Relaxed structures: KCuC2

In KCuC2, a fraction x of the C atoms was replaced by Si. Every composition used one cell of 8 atoms with 4 of these sites, and the atoms and the lattice relaxed.

K2Cu2SiC3 (I4mm), relaxed in PBEsol (GPAW):
{"group": "I4mm", "cell": {"a": 6.155, "c": 10.611}, "sites": [["C", "2a", 0, 0, 0.4633], ["C", "2a", 0, 0, 0.5814], ["C", "2a", 0, 0, 0.9274], ["Cu", "2a", 0, 0, 0.2903], ["Cu", "2a", 0, 0, 0.7551], ["K", "4b", 0, 0.5, 0.4487], ["Si", "2a", 0, 0, 0.0851]]}

K2Cu2SiC3 (I4mm), relaxed in r2SCAN (VASP):
{"group": "I4mm", "cell": {"a": 6.223, "c": 10.59}, "sites": [["C", "2a", 0, 0, 0.4635], ["C", "2a", 0, 0, 0.5814], ["C", "2a", 0, 0, 0.9281], ["Cu", "2a", 0, 0, 0.29], ["Cu", "2a", 0, 0, 0.7555], ["K", "4b", 0, 0.5, 0.4483], ["Si", "2a", 0, 0, 0.0851]]}

KCuSiC (P4mm), relaxed in HSE06 (VASP):
{"group": "P4mm", "cell": {"a": 4.515, "c": 5.729}, "sites": [["C", "1a", 0, 0, 0.8877], ["Cu", "1a", 0, 0, 0.5649], ["K", "1b", 0.5, 0.5, 0.871], ["Si", "1a", 0, 0, 0.1765]]}

KCuSiC (P4mm), relaxed in PBEsol (GPAW):
{"group": "P4mm", "cell": {"a": 4.384, "c": 5.697}, "sites": [["C", "1b", 0.5, 0.5, 0.8889], ["Cu", "1b", 0.5, 0.5, 0.5685], ["K", "1a", 0, 0, 0.8599], ["Si", "1b", 0.5, 0.5, 0.1827]]}

KCuSiC (P4mm), relaxed in r2SCAN (VASP):
{"group": "P4mm", "cell": {"a": 4.445, "c": 5.68}, "sites": [["C", "1b", 0.5, 0.5, 0.8901], ["Cu", "1b", 0.5, 0.5, 0.5685], ["K", "1a", 0, 0, 0.8586], ["Si", "1b", 0.5, 0.5, 0.1828]]}

K2Cu2Si3C (I4mm), unstable to distortion according to a learned potential, relaxed in PBEsol (GPAW):
{"group": "I4mm", "cell": {"a": 6.637, "c": 12.182}, "sites": [["C", "2a", 0, 0, 0.9378], ["Cu", "2a", 0, 0, 0.2558], ["Cu", "2a", 0, 0, 0.7882], ["K", "4b", 0, 0.5, 0.4497], ["Si", "2a", 0, 0, 0.0752], ["Si", "2a", 0, 0, 0.4362], ["Si", "2a", 0, 0, 0.6075]]}

K2Cu2Si3C (I4mm), unstable to distortion according to a learned potential, relaxed in r2SCAN (VASP):
{"group": "I4mm", "cell": {"a": 6.729, "c": 12.15}, "sites": [["C", "2a", 0, 0, 0.9381], ["Cu", "2a", 0, 0, 0.256], ["Cu", "2a", 0, 0, 0.7879], ["K", "4b", 0, 0.5, 0.4497], ["Si", "2a", 0, 0, 0.075], ["Si", "2a", 0, 0, 0.4365], ["Si", "2a", 0, 0, 0.6071]]}

KCuSi2 (P4/mmm), relaxed in HSE06 (VASP):
{"group": "P4/mmm", "cell": {"a": 5.043, "c": 6.543}, "sites": [["Cu", "1d", 0.5, 0.5, 0.5], ["K", "1a", 0, 0, 0], ["Si", "2h", 0.5, 0.5, 0.1577]]}

KCuSi2 (P4/mmm), relaxed in PBEsol (GPAW):
{"group": "P4/mmm", "cell": {"a": 4.926, "c": 6.496}, "sites": [["Cu", "1d", 0.5, 0.5, 0.5], ["K", "1a", 0, 0, 0], ["Si", "2h", 0.5, 0.5, 0.1606]]}

KCuSi2 (P4/mmm), relaxed in r2SCAN (VASP):
{"group": "P4/mmm", "cell": {"a": 4.983, "c": 6.48}, "sites": [["Cu", "1d", 0.5, 0.5, 0.5], ["K", "1a", 0, 0, 0], ["Si", "2h", 0.5, 0.5, 0.1599]]}
